Relaxed point defects in B3PAs2 (Cmc21)

Each is one defect in a periodic cell, named by the atoms that it adds and removes. Nearby atoms may have rearranged, and its site needn't be the most stable one. Unless it was free, the lattice is the bulk crystal's, which may come from another functional.

One interstitial H atom (As24B36HP12, charge +1), loosely relaxed in HSE06:
73
Lattice="4.9587 8.5883 0 4.9587 -8.5883 0 0 0 -10.9587" pbc="T T T"
B 4.953 -4.853 -10.874
B 4.972 0.872 -10.871
B 4.949 6.582 -10.873
As 1.372 0.862 -8.96
P 4.95 -4.776 -8.881
As 3.322 -1.885 -8.898
As 6.59 -1.921 -8.895
P 5.087 0.921 -8.878
As 8.295 0.929 -8.907
As 3.318 3.821 -8.906
As 6.602 3.831 -8.896
P 4.934 6.609 -8.877
H 3.053 0.932 -8.771
B 6.541 -3.867 -8.219
B 3.369 -3.837 -8.223
B 1.544 -1.043 -8.217
B 8.326 -1.02 -8.222
B 3.533 1.929 -8.167
B 6.605 1.899 -8.202
B 4.925 -6.559 -8.088
B 4.972 -0.882 -8.12
B 4.95 4.812 -8.121
P 4.949 -6.66 -6.111
As 3.325 -3.826 -6.147
As 6.592 -3.838 -6.144
As 1.622 -0.978 -6.142
As 8.281 -0.977 -6.145
P 4.961 -0.943 -6.13
As 3.339 1.884 -6.124
As 6.605 1.896 -6.131
P 4.953 4.777 -6.129
B 3.372 -1.879 -5.491
B 6.544 -1.885 -5.486
B 1.584 0.978 -5.499
B 8.332 0.972 -5.482
B 3.371 3.838 -5.482
B 6.547 3.849 -5.486
B 4.957 -4.847 -5.384
B 4.973 0.864 -5.381
B 4.953 6.588 -5.387
P 4.956 -4.8 -3.395
As 3.322 -1.909 -3.411
As 6.589 -1.916 -3.41
As 1.627 0.948 -3.415
P 4.965 0.918 -3.389
As 8.28 0.945 -3.408
As 3.322 3.809 -3.402
As 6.589 3.815 -3.41
P 4.954 6.639 -3.397
B 3.368 -3.861 -2.754
B 6.542 -3.865 -2.751
B 1.578 -1.005 -2.762
B 8.328 -1.008 -2.753
B 3.368 1.85 -2.75
B 6.545 1.865 -2.753
B 4.948 -6.613 -2.666
B 4.956 -0.891 -2.651
B 4.953 4.829 -2.651
P 4.934 -6.657 -0.681
As 3.323 -3.827 -0.676
As 6.586 -3.838 -0.675
As 1.62 -0.991 -0.688
As 8.278 -0.98 -0.678
P 4.957 -0.942 -0.658
As 3.317 1.881 -0.662
As 6.593 1.897 -0.679
P 4.951 4.774 -0.66
B 1.547 0.97 -0.055
B 3.369 -1.875 -0.016
B 6.541 -1.887 -0.013
B 8.325 0.974 -0.028
B 3.365 3.832 -0.019
B 6.546 3.846 -0.014

One interstitial H atom (As24B36HP12, atomic moments summing to 0.6 μB), loosely relaxed in HSE06:
73
Lattice="4.9587 8.5883 0 4.9587 -8.5883 0 0 0 -10.9587" pbc="T T T"
B 4.962 -4.869 -10.881
B 4.965 0.867 -10.859
B 4.956 6.576 -10.874
As 1.208 0.708 -9.069
P 4.966 -4.813 -8.887
As 3.326 -1.898 -8.898
As 6.591 -1.925 -8.886
P 5.037 0.931 -8.866
As 8.261 0.947 -8.895
As 3.35 3.827 -8.884
As 6.603 3.814 -8.888
P 4.941 6.597 -8.879
H 2.71 1.325 -8.502
B 3.385 -3.858 -8.238
B 6.552 -3.88 -8.227
B 1.546 -1.08 -8.233
B 8.33 -1.017 -8.229
B 6.585 1.866 -8.221
B 4.908 -6.606 -8.127
B 4.964 -0.878 -8.127
B 3.638 1.997 -8.115
B 4.954 4.821 -8.128
As 3.333 -3.833 -6.158
As 1.639 -0.97 -6.164
As 8.286 -0.976 -6.151
P 4.971 -6.672 -6.146
As 6.603 -3.841 -6.149
P 4.967 -0.938 -6.135
As 3.384 1.918 -6.107
As 6.613 1.889 -6.145
P 4.967 4.784 -6.136
B 3.382 -1.882 -5.502
B 6.549 -1.887 -5.488
B 1.614 0.989 -5.519
B 8.348 0.975 -5.492
B 6.555 3.844 -5.489
B 3.388 3.856 -5.46
B 4.967 -4.858 -5.402
B 4.987 0.867 -5.365
B 4.968 6.596 -5.398
P 4.962 -4.804 -3.41
As 3.332 -1.915 -3.422
As 6.597 -1.918 -3.408
As 1.643 0.947 -3.426
P 4.971 0.918 -3.382
As 8.284 0.944 -3.419
As 3.329 3.813 -3.392
As 6.598 3.81 -3.411
P 4.96 6.639 -3.408
B 3.378 -3.866 -2.754
B 1.587 -1.014 -2.779
B 4.952 -6.615 -2.683
B 6.545 -3.868 -2.745
B 8.336 -1.008 -2.75
B 3.377 1.855 -2.735
B 6.551 1.86 -2.748
B 4.963 -0.894 -2.648
B 4.962 4.831 -2.65
P 4.934 -6.67 -0.703
As 3.328 -3.837 -0.674
As 6.594 -3.844 -0.668
As 1.626 -1.005 -0.71
As 8.282 -0.978 -0.669
P 4.961 -0.945 -0.654
As 6.589 1.89 -0.675
P 4.957 4.768 -0.66
As 3.311 1.875 -0.643
B 1.533 0.942 -0.079
B 3.374 -1.883 -0.018
B 6.543 -1.891 -0.006
B 8.322 0.977 -0.02
B 3.376 3.83 -0.003
B 6.549 3.84 -0.008

One interstitial H atom (As24B36HP12, charge -1), loosely relaxed in HSE06:
73
Lattice="4.9587 8.5883 0 4.9587 -8.5883 0 0 0 -10.9587" pbc="T T T"
B 4.959 -4.861 -10.86
B 4.966 0.859 -10.864
B 4.954 6.58 -10.873
P 4.962 -4.815 -8.868
As 3.323 -1.927 -8.895
As 6.592 -1.919 -8.893
As 1.63 0.915 -8.877
P 4.962 0.909 -8.872
As 8.288 0.94 -8.886
As 3.322 3.801 -8.884
As 6.592 3.806 -8.892
P 4.964 6.627 -8.886
B 3.372 -3.873 -8.229
B 6.543 -3.866 -8.226
B 1.584 -1.052 -8.226
B 8.338 -1.015 -8.232
B 3.369 1.841 -8.229
B 6.547 1.853 -8.226
B 4.962 -6.629 -8.122
B 4.953 -0.901 -8.129
B 4.957 4.825 -8.13
As 3.311 -3.797 -6.155
As 8.302 -0.982 -6.151
As 1.62 -0.935 -6.165
As 3.37 1.922 -6.159
P 4.926 -6.623 -6.132
As 6.591 -3.833 -6.149
P 4.942 -0.948 -6.134
As 6.601 1.888 -6.145
P 4.966 4.808 -6.139
B 3.341 -1.874 -5.511
B 6.544 -1.876 -5.506
B 8.344 0.972 -5.493
B 3.416 3.866 -5.512
B 6.546 3.851 -5.498
B 4.901 -4.815 -5.41
B 4.966 0.865 -5.392
B 4.988 6.586 -5.408
B 1.613 1.583 -5.222
H 1.668 2.688 -4.655
P 4.957 -4.818 -3.411
As 3.322 -1.927 -3.426
As 6.591 -1.922 -3.425
P 4.959 0.91 -3.395
As 8.293 0.94 -3.413
As 3.324 3.795 -3.429
As 6.592 3.806 -3.417
P 4.966 6.627 -3.409
As 1.636 0.912 -3.339
B 3.379 -3.879 -2.751
B 6.544 -3.873 -2.765
B 8.335 -1.017 -2.763
B 6.548 1.85 -2.755
B 1.585 -1.043 -2.739
B 4.956 -0.903 -2.658
B 3.377 1.844 -2.724
B 4.95 4.821 -2.655
B 4.957 -6.629 -2.624
As 3.327 -3.842 -0.675
As 6.591 -3.848 -0.68
As 1.637 -0.99 -0.662
P 4.957 -0.951 -0.663
As 8.285 -0.981 -0.682
As 3.333 1.885 -0.658
As 6.594 1.881 -0.674
P 4.954 4.773 -0.663
P 4.955 -6.67 -0.642
B 3.382 -1.896 -0.009
B 6.545 -1.891 -0.016
B 1.588 0.974 0
B 8.333 0.969 -0.006
B 3.373 3.835 -0.004
B 6.543 3.836 -0.012
